Relaxed structures: Pm-3m SrTiO3(110) on Pnma GeSe(001)

2 cells of SrTiO3(110) on 1 of GeSe(001), with [001] along [010]; the film is strained by −1.2% and −3.0% in the plane and +1.4% along its normal. The learned potential PET-MAD placed the film on the substrate, for up to three pairs of terminations. DFT then relaxed up to 6 Å on each side of the interface, with the rest of the substrate held and the rest of the film rigid, and the same atoms of each slab alone.

The interface (20 Ge, 42 O, 20 Se, 14 Sr and 14 Ti atoms), relaxed in r2SCAN+rVV10:
110
Lattice="3.7854 0 0 0 10.9043 0 0 0 57.6" pbc="T T F"
Ge 2.84 0.512 7.241
Se 2.836 9.196 8.521
Se 0.948 1.534 8.601
Ge 0.944 4.102 9.066
Ge 0.943 9.579 10.201
Se 2.836 3.809 10.735
Se 0.947 7.088 10.816
Ge 2.839 1.29 11.387
Ge 2.841 6.818 12.511
Se 0.946 1.612 13.073
Se 2.839 9.292 13.176
Ge 0.946 4.108 13.656
Ge 0.946 9.56 14.879
Se 2.839 3.84 15.359
Se 0.946 7.064 15.462
Ge 2.839 1.344 15.942
Ge 2.839 6.796 17.164
Se 0.946 1.612 17.644
Se 2.839 9.292 17.747
Ge 0.946 4.108 18.227
Ge 0.946 9.56 19.45
Se 2.839 3.84 19.93
Se 0.946 7.064 20.033
Ge 2.839 1.344 20.513
Ge 2.839 6.796 21.735
Se 0.946 1.612 22.215
Se 2.839 9.292 22.318
Ge 0.946 4.108 22.798
Ge 0.946 9.56 24.021
Se 2.839 3.84 24.501
Se 0.949 7.044 24.559
Ge 2.839 1.345 25.125
Ge 2.842 6.834 26.258
Se 2.84 9.397 26.639
Se 0.946 1.638 26.86
Ge 0.947 10.245 28.119
Ge 0.947 4.265 28.379
Se 0.947 6.962 28.851
Se 2.84 3.522 29.876
Ge 2.84 7.791 30.234
O 2.84 0.61 31.303
O 2.84 6.407 31.453
Sr 0.947 1.908 32.244
O 0.948 4.543 32.372
O 0.947 9.767 32.4
Ti 2.84 10.17 32.38
Ti 2.84 4.751 32.458
Sr 0.947 7.31 32.813
O 2.84 3.097 33.631
O 2.84 0.344 33.933
O 2.84 8.534 33.926
O 2.84 5.782 34.002
O 0.948 1.849 35.19
Ti 2.84 1.855 35.176
Sr 0.947 10.049 35.247
Sr 0.947 4.54 35.305
O 0.948 7.211 35.351
Ti 2.84 7.33 35.355
O 2.84 3.222 36.581
O 2.84 0.494 36.662
O 2.84 5.932 36.739
O 2.84 8.652 36.691
Sr 0.947 1.843 38.066
O 0.947 4.569 38.066
Ti 2.84 4.569 38.066
Sr 0.947 7.295 38.066
O 0.947 10.021 38.066
Ti 2.84 10.021 38.066
O 2.84 0.48 39.465
O 2.84 3.206 39.465
O 2.84 5.932 39.465
O 2.84 8.658 39.465
O 0.947 1.843 40.864
Ti 2.84 1.843 40.864
Sr 0.947 4.569 40.864
O 0.947 7.295 40.864
Ti 2.84 7.295 40.864
Sr 0.947 10.021 40.864
O 2.84 0.48 42.263
O 2.84 3.206 42.263
O 2.84 5.932 42.263
O 2.84 8.658 42.263
Sr 0.947 1.843 43.662
O 0.947 4.569 43.662
Ti 2.84 4.569 43.662
Sr 0.947 7.295 43.662
O 0.947 10.021 43.662
Ti 2.84 10.021 43.662
O 2.84 0.48 45.061
O 2.84 3.206 45.061
O 2.84 5.932 45.061
O 2.84 8.658 45.061
Sr 0.948 4.605 46.425
Sr 0.948 10.057 46.425
O 0.948 1.813 46.469
Ti 2.839 1.915 46.472
O 0.948 7.265 46.469
Ti 2.839 7.368 46.472
O 2.842 0.354 47.769
O 2.842 5.806 47.769
O 2.84 3.112 47.922
O 2.84 8.564 47.922
Sr 0.948 1.947 49.207
Sr 0.948 7.399 49.207
Ti 2.841 4.865 49.331
Ti 2.841 10.317 49.331
O 0.949 4.391 49.522
O 0.949 9.843 49.522
O 2.841 0.831 50.343
O 2.841 6.283 50.343

The strained slab of Pm-3m SrTiO3(110) alone (42 O, 14 Sr and 14 Ti atoms), relaxed in r2SCAN+rVV10:
70
Lattice="3.7854 0 0 0 10.9043 0 0 0 32" pbc="T T F"
O 2.841 0.794 6.535
O 2.841 6.247 6.535
O 0.948 4.363 7.358
O 0.948 9.816 7.358
Ti 2.841 4.829 7.543
Ti 2.841 10.281 7.543
Sr 0.948 1.915 7.645
Sr 0.948 7.367 7.645
O 2.841 3.08 8.922
O 2.841 8.532 8.923
O 2.84 0.32 9.109
O 2.84 5.773 9.109
O 0.948 1.789 10.386
Ti 2.84 1.895 10.384
Sr 0.947 4.581 10.431
O 0.948 7.241 10.386
Ti 2.84 7.347 10.385
Sr 0.948 10.033 10.431
O 2.84 0.484 11.832
O 2.84 3.21 11.765
O 2.84 5.936 11.832
O 2.84 8.662 11.765
Sr 0.947 1.85 13.194
O 0.947 4.576 13.194
Ti 2.84 4.576 13.194
Sr 0.947 7.302 13.194
O 0.947 10.028 13.194
Ti 2.84 10.028 13.194
O 2.84 0.487 14.593
O 2.84 3.213 14.593
O 2.84 5.939 14.593
O 2.84 8.665 14.593
O 0.947 1.85 15.992
Ti 2.84 1.85 15.992
Sr 0.947 4.576 15.992
O 0.947 7.302 15.992
Ti 2.84 7.302 15.992
Sr 0.947 10.028 15.992
O 2.84 0.487 17.391
O 2.84 3.213 17.391
O 2.84 5.939 17.391
O 2.84 8.665 17.391
Sr 0.947 1.85 18.79
O 0.947 4.576 18.79
Ti 2.84 4.576 18.79
Sr 0.947 7.302 18.79
O 0.947 10.028 18.79
Ti 2.84 10.028 18.79
O 2.84 0.487 20.189
O 2.84 3.213 20.189
O 2.84 5.939 20.189
O 2.84 8.665 20.189
O 0.948 1.82 21.597
Ti 2.839 1.923 21.6
Sr 0.947 4.612 21.553
O 0.948 7.272 21.597
Ti 2.839 7.375 21.6
Sr 0.947 10.065 21.553
O 2.842 0.361 22.897
O 2.842 5.814 22.897
O 2.84 3.119 23.05
O 2.84 8.571 23.05
Sr 0.947 1.954 24.335
Sr 0.947 7.406 24.335
Ti 2.84 4.872 24.458
Ti 2.84 10.325 24.458
O 0.948 4.398 24.65
O 0.948 9.85 24.65
O 2.841 0.838 25.471
O 2.841 6.29 25.471
